Relaxed structures from a DFT study of a vacancy of O next to interstitial H in SiO2 (P3221)

They can include metastable forms, forms that only their symmetry keeps from distorting, and reference structures, such as a clean host or a free molecule. Many lattices were held, and may come from another functional. Learned potentials proposed many of the starting structures, and made any amorphous part.

A supercell with the defect (1 H, 47 O and 24 Si atoms, charge +1), relaxed in r2SCAN:
72
Lattice="0 -8.5203 -5.416 0 8.5203 -5.416 9.8384 0 -5.416" pbc="T T T"
O 8.18 0.66 -13.776
O 6.353 -1.142 -13.314
O 8.711 3.184 -13.294
Si 7.211 0.057 -12.639
Si 9.714 4.258 -12.64
O 8.525 -2.958 -12.175
O 6.145 1.124 -12.085
O 8.815 5.395 -11.888
O 3.157 -0.623 -11.508
O 5.746 3.652 -11.473
O 8.117 -0.519 -11.422
Si 3.744 -1.984 -10.887
Si 8.631 -1.955 -10.89
Si 6.183 2.212 -10.889
Si 8.757 6.563 -10.806
O 7.701 2.268 -10.351
O 7.676 -6.033 -10.213
O 5.2 -1.749 -10.239
O 2.787 2.477 -10.22
O 2.741 -2.511 -9.723
O 7.667 -2.507 -9.721
O 5.238 1.758 -9.664
O 0.31 1.824 -9.648
O 7.912 5.844 -9.399
Si 6.207 -2.244 -9.073
Si 1.327 -2.124 -9.09
Si 8.641 1.994 -9.072
Si 8.68 -6.475 -9.029
Si 3.769 1.996 -9.037
Si 6.24 6.203 -8.959
O 0.525 -3.468 -8.636
O 5.696 -3.608 -8.384
O 3.251 0.627 -8.367
O 5.801 4.82 -8.299
O 8.236 0.708 -8.186
O 8.451 3.343 -8.157
Si 8.853 4.876 -8.148
O 6.302 -1.085 -7.95
O 3.829 3.128 -7.884
O 3.844 -5.408 -7.831
O 1.452 -1.164 -7.814
Si 4.787 -4.26 -7.217
Si 2.38 -0.003 -7.166
Si 7.169 0.021 -7.176
Si 4.753 4.235 -7.185
O 1.31 -7.348 -6.592
O 3.828 -3.142 -6.559
O 6.208 1.151 -6.561
O 3.826 5.432 -6.646
O 1.403 1.073 -6.472
O 0.811 3.603 -6.091
H 0.86 -4.945 -5.998
O 3.382 -0.612 -6.048
O 5.634 3.642 -5.977
O 7.92 -0.71 -5.912
Si 1.302 -6.22 -5.427
Si 3.822 -2.022 -5.405
Si 1.327 2.255 -5.372
Si 6.191 2.252 -5.375
O 0.298 -1.869 -4.901
O 5.348 -1.914 -4.805
O 2.789 2.536 -4.756
O 0.329 7.04 -4.799
O 2.793 -2.437 -4.228
O 5.233 1.728 -4.19
O 0.317 1.832 -4.173
Si 1.287 -2.239 -3.661
Si 3.764 2 -3.582
O 0.782 -3.608 -2.971
O 3.198 0.619 -2.981
O 1.268 -1.084 -2.528
Si 2.229 0.024 -1.837

A supercell with the defect (1 H, 47 O and 24 Si atoms, charge +1), relaxed in HSE06:
72
Lattice="0 -8.5203 -5.416 0 8.5203 -5.416 9.8384 0 -5.416" pbc="T T T"
O 8.184 0.68 -13.766
O 6.368 -1.133 -13.328
O 8.718 3.202 -13.306
Si 7.22 0.058 -12.641
Si 9.726 4.258 -12.64
O 8.521 -2.97 -12.173
O 6.149 1.11 -12.077
O 8.836 5.384 -11.87
O 3.148 -0.637 -11.516
O 5.756 3.638 -11.486
O 8.128 -0.529 -11.436
Si 3.735 -1.989 -10.886
Si 8.623 -1.964 -10.894
Si 6.177 2.201 -10.89
Si 8.76 6.555 -10.799
O 7.685 2.251 -10.336
O 7.659 -6.024 -10.202
O 5.179 -1.745 -10.223
O 2.767 2.484 -10.21
O 2.724 -2.519 -9.736
O 7.646 -2.506 -9.737
O 0.291 1.831 -9.666
O 5.216 1.759 -9.679
O 7.913 5.839 -9.398
Si 6.2 -2.235 -9.073
Si 1.323 -2.121 -9.09
Si 8.637 1.993 -9.068
Si 8.674 -6.462 -9.031
Si 3.759 2.007 -9.04
Si 6.245 6.204 -8.956
O 0.518 -3.456 -8.628
O 5.696 -3.59 -8.371
O 3.25 0.647 -8.355
O 5.815 4.829 -8.283
O 8.246 0.716 -8.169
O 8.455 3.346 -8.166
Si 8.848 4.878 -8.148
O 6.316 -1.073 -7.962
O 3.836 3.146 -7.901
O 3.853 -5.401 -7.84
O 1.468 -1.16 -7.82
Si 4.794 -4.262 -7.215
Si 2.392 -0.006 -7.163
Si 7.179 0.019 -7.173
Si 4.759 4.236 -7.186
O 1.317 -7.35 -6.59
O 6.222 1.142 -6.55
O 3.837 5.429 -6.641
O 3.832 -3.161 -6.541
O 1.415 1.051 -6.451
O 3.4 -0.628 -6.063
O 0.818 3.579 -6.107
H 0.863 -4.948 -6.017
O 5.629 3.627 -5.984
O 7.919 -0.73 -5.917
Si 1.294 -6.218 -5.434
Si 3.823 -2.03 -5.403
Si 1.325 2.243 -5.369
Si 6.186 2.247 -5.374
O 0.282 -1.884 -4.895
O 5.343 -1.926 -4.794
O 0.319 7.047 -4.786
O 2.775 2.535 -4.742
O 2.782 -2.429 -4.238
O 5.219 1.724 -4.201
O 0.305 1.832 -4.181
Si 1.283 -2.233 -3.664
Si 3.761 2.003 -3.581
O 0.792 -3.595 -2.957
O 3.204 0.628 -2.97
O 1.27 -1.069 -2.545
Si 2.23 0.025 -1.839

A supercell with the defect (1 H, 47 O and 24 Si atoms, charge +1), relaxed in PBEsol:
72
Lattice="0 -8.5203 -5.416 0 8.5203 -5.416 9.8384 0 -5.416" pbc="T T T"
O 8.18 0.635 -13.799
O 6.335 -1.155 -13.295
O 8.7 3.165 -13.274
Si 7.207 0.056 -12.641
Si 9.709 4.257 -12.641
O 8.515 -2.961 -12.169
O 6.133 1.137 -12.101
O 8.797 5.409 -11.913
O 3.152 -0.599 -11.485
O 5.743 3.674 -11.456
O 8.119 -0.501 -11.41
Si 3.749 -1.976 -10.887
Si 8.636 -1.948 -10.884
Si 6.189 2.22 -10.889
Si 8.761 6.568 -10.809
O 7.722 2.276 -10.37
O 5.22 -1.737 -10.254
O 7.699 -6.02 -10.231
O 2.809 2.499 -10.239
O 2.761 -2.528 -9.71
O 7.687 -2.512 -9.698
O 0.334 1.817 -9.635
O 5.259 1.75 -9.648
O 7.916 5.838 -9.401
Si 6.21 -2.249 -9.07
Si 1.334 -2.135 -9.087
Si 8.646 1.987 -9.072
Si 8.689 -6.484 -9.031
Si 3.774 1.993 -9.041
Si 6.238 6.196 -8.96
O 0.533 -3.491 -8.637
O 5.691 -3.63 -8.402
O 3.246 0.607 -8.393
O 5.806 4.793 -8.314
O 8.241 0.685 -8.196
O 8.441 3.328 -8.138
Si 8.85 4.87 -8.148
O 6.281 -1.098 -7.927
O 3.814 3.114 -7.864
O 3.824 -5.423 -7.81
O 1.439 -1.177 -7.796
Si 4.777 -4.26 -7.216
Si 2.374 0.001 -7.169
Si 7.161 0.022 -7.173
Si 4.748 4.235 -7.183
O 3.815 5.452 -6.67
O 1.299 -7.325 -6.614
O 3.808 -3.127 -6.579
O 6.195 1.17 -6.577
O 1.387 1.091 -6.495
O 0.811 3.631 -6.068
H 0.849 -4.911 -5.995
O 3.382 -0.586 -6.033
O 5.631 3.667 -5.953
O 7.915 -0.69 -5.89
Si 1.308 -6.2 -5.432
Si 3.822 -2.012 -5.408
Si 1.334 2.263 -5.372
Si 6.198 2.263 -5.372
O 0.317 -1.857 -4.914
O 5.361 -1.907 -4.821
O 2.81 2.544 -4.77
O 0.345 7.044 -4.807
O 2.809 -2.445 -4.214
O 5.257 1.721 -4.17
O 0.337 1.823 -4.157
Si 1.291 -2.243 -3.659
Si 3.771 1.991 -3.58
O 0.782 -3.632 -2.992
O 3.2 0.594 -2.999
O 1.253 -1.096 -2.506
Si 2.223 0.027 -1.834

A supercell with the defect (1 H, 47 O and 24 Si atoms, charge +1), relaxed in RPBE:
72
Lattice="0 -8.5203 -5.416 0 8.5203 -5.416 9.8384 0 -5.416" pbc="T T T"
O 8.171 0.622 -13.821
O 6.315 -1.166 -13.283
O 8.692 3.153 -13.267
Si 7.202 0.053 -12.645
Si 9.703 4.259 -12.647
O 8.518 -2.986 -12.143
O 6.129 1.139 -12.098
O 8.772 5.419 -11.94
O 3.152 -0.576 -11.46
O 5.74 3.689 -11.453
O 8.133 -0.498 -11.416
Si 3.755 -1.965 -10.878
Si 8.649 -1.944 -10.875
Si 6.19 2.23 -10.885
Si 8.765 6.564 -10.812
O 7.731 2.299 -10.37
O 7.717 -5.994 -10.251
O 5.242 -1.725 -10.264
O 2.816 2.531 -10.255
O 2.787 -2.536 -9.682
O 7.711 -2.502 -9.669
O 0.346 1.811 -9.638
O 5.263 1.754 -9.635
O 7.921 5.824 -9.395
Si 6.215 -2.251 -9.064
Si 1.344 -2.156 -9.073
Si 8.651 1.976 -9.071
Si 8.692 -6.487 -9.041
Si 3.763 1.996 -9.045
Si 6.231 6.191 -8.966
O 0.557 -3.526 -8.61
O 5.692 -3.648 -8.419
O 3.229 0.594 -8.421
O 5.768 4.782 -8.345
O 8.243 0.65 -8.222
O 8.445 3.302 -8.102
Si 8.865 4.846 -8.123
O 6.258 -1.111 -7.899
O 3.803 -5.425 -7.808
O 1.416 -1.185 -7.783
O 3.779 3.103 -7.845
Si 4.766 -4.257 -7.222
Si 2.358 0.007 -7.179
Si 7.16 0.018 -7.171
Si 4.723 4.239 -7.186
O 3.792 5.464 -6.672
O 1.294 -7.301 -6.638
O 3.793 -3.112 -6.597
O 6.197 1.183 -6.591
O 1.363 1.11 -6.521
O 0.808 3.658 -6.054
H 0.845 -4.9 -5.988
O 3.374 -0.562 -6.03
O 5.629 3.689 -5.956
O 7.934 -0.67 -5.878
Si 1.308 -6.181 -5.442
Si 3.825 -1.997 -5.416
Si 1.333 2.273 -5.378
Si 6.206 2.28 -5.38
O 0.342 -1.841 -4.922
O 5.376 -1.884 -4.841
O 2.821 2.544 -4.787
O 0.362 7.015 -4.813
O 2.83 -2.449 -4.205
O 5.274 1.724 -4.168
O 0.348 1.814 -4.154
Si 1.304 -2.247 -3.656
Si 3.776 1.987 -3.585
O 0.786 -3.648 -3.008
O 3.215 0.577 -3.007
O 1.251 -1.105 -2.489
Si 2.225 0.033 -1.832
